Relaxed surfaces of Te3CaCuLi3 (R3m)

Miller indices refer to the conventional cell with roughly a = 4.5 Å, c = 33.2 Å. A slab's termination, or an adsorbate's site, needn't be the most stable one. Unless it was free, the lattice is the bulk crystal's, which may come from another functional.

A (0001) slab (1 Ca, 1 Cu, 3 Li and 3 Te atoms), relaxed in r2SCAN+rVV10 with the first 2 atoms held:
8
Lattice="4.4602 0 0 -2.2301 3.8627 0 0 0 24.1692" pbc="T T F"
Te 0 0 12.01
Li 0 2.575 12.963
Te 0 2.575 8.147
Cu 0 0 8.277
Ca 2.23 1.288 10.155
Li 0 0 14.8
Te 0 2.575 15.811
Li 2.23 1.288 16.557

A (11-20) slab (5 Ca, 5 Cu, 15 Li and 15 Te atoms), relaxed in r2SCAN+rVV10:
40
Lattice="7.7253 0 0 2.5751 10.9996 0 0 0 23.9405" pbc="T T F"
Te 7.692 0.082 7.349
Te 7.606 7.22 7.379
Li 2.5 0.979 7.514
Te 2.634 3.624 7.52
Li 2.36 8.306 7.617
Li 7.777 9.946 7.552
Ca 5.2 5.337 7.783
Cu 8.142 2.49 8.209
Li 3.818 10.125 9.646
Te 3.844 0.03 9.678
Li 6.433 0.82 9.681
Cu 3.802 2.776 9.705
Ca 8.983 5.418 9.663
Te 3.833 7.301 9.704
Li 6.465 8.195 9.67
Te 6.446 3.512 9.849
Te 7.722 0.013 11.97
Li 2.58 0.919 11.97
Cu 7.844 2.694 11.97
Te 2.603 3.594 11.97
Ca 5.131 5.447 11.97
Te 7.701 7.26 11.97
Li 2.541 8.221 11.97
Li 7.689 10.05 11.97
Te 6.446 3.512 14.092
Cu 3.802 2.776 14.236
Te 3.833 7.301 14.237
Te 3.844 0.03 14.262
Li 6.433 0.82 14.259
Ca 8.983 5.418 14.277
Li 6.465 8.195 14.27
Li 3.818 10.125 14.295
Cu 8.142 2.49 15.731
Ca 5.2 5.337 16.157
Li 2.36 8.306 16.324
Li 2.5 0.979 16.426
Te 2.634 3.624 16.421
Li 7.777 9.946 16.388
Te 7.692 0.082 16.592
Te 7.606 7.22 16.562

A (0001) slab (1 Ca, 1 Cu, 3 Li and 3 Te atoms), relaxed in r2SCAN+rVV10 with the first 3 atoms held:
8
Lattice="4.4602 0 0 -2.2301 3.8627 0 0 0 24.1682" pbc="T T F"
Cu 0 2.575 11.205
Te 2.23 1.288 12.015
Ca 0 0 13.847
Li 0 0 7.718
Te 0 2.575 8.469
Li 2.23 1.288 9.377
Te 0 2.575 15.73
Li 2.23 1.288 16.494

A (10-14) slab (3 Ca, 3 Cu, 9 Li and 9 Te atoms), relaxed in r2SCAN+rVV10 with the first 8 atoms held:
24
Lattice="4.4602 0 0 0 12.1456 0 0 0 24.3682" pbc="T T F"
Cu 2.23 4.124 11.008
Li 0 0.232 11.409
Te 0 5.403 11.831
Te 2.23 1.666 12.159
Ca 2.23 7.609 12.22
Te 0 9.837 12.598
Li 0 2.994 12.959
Li 2.23 11.247 13.36
Li 2.23 10.735 7.956
Cu 0 2.579 8.403
Te 2.23 3.843 8.354
Te 0 0.009 8.561
Ca 0 5.976 8.85
Te 2.23 8.185 9
Li 2.23 1.328 9.453
Li 0 9.592 9.84
Cu 0 5.742 14.483
Li 2.23 1.832 14.92
Te 2.23 7.048 15.306
Ca 0 9.257 15.592
Te 0 3.283 15.734
Te 2.23 11.403 16.195
Li 2.23 4.605 16.299
Li 0 0.69 16.702

A (10-17) slab (4 Ca, 4 Cu, 12 Li and 12 Te atoms), relaxed in r2SCAN+rVV10 with the first 12 atoms held:
32
Lattice="4.4602 0 0 -2.2301 14.2205 0 0 0 26.1527" pbc="T T F"
Te 0 11.796 10.872
Li 2.23 13.28 11.321
Cu 0 2.123 12.14
Te 2.23 8.052 12.276
Ca 0 5.799 12.457
Te 2.23 3.566 12.622
Li 0 9.606 12.667
Li 0 12.67 13.486
Te 0 0.024 13.86
Li 2.23 1.508 14.308
Cu 2.23 4.571 15.128
Te 0 10.5 15.263
Li 0 7.752 7.577
Te 2.23 9.268 7.801
Li 0 10.72 8.261
Te 0 5.534 9.224
Te 0 1.199 9.623
Ca 2.23 3.405 9.589
Li 2.23 7.146 9.619
Cu 2.23 0.011 10.01
Li 2.23 10.163 10.388
Ca 2.23 8.243 15.419
Te 0 5.955 15.6
Li 2.23 12.089 15.73
Li 0 0.881 16.514
Te 2.23 2.484 16.939
Li 0 3.908 17.337
Cu 0 7.574 17.61
Ca 0 10.659 18.335
Te 2.23 12.909 18.393
Li 2.23 0.206 18.536
Te 2.23 8.359 18.616
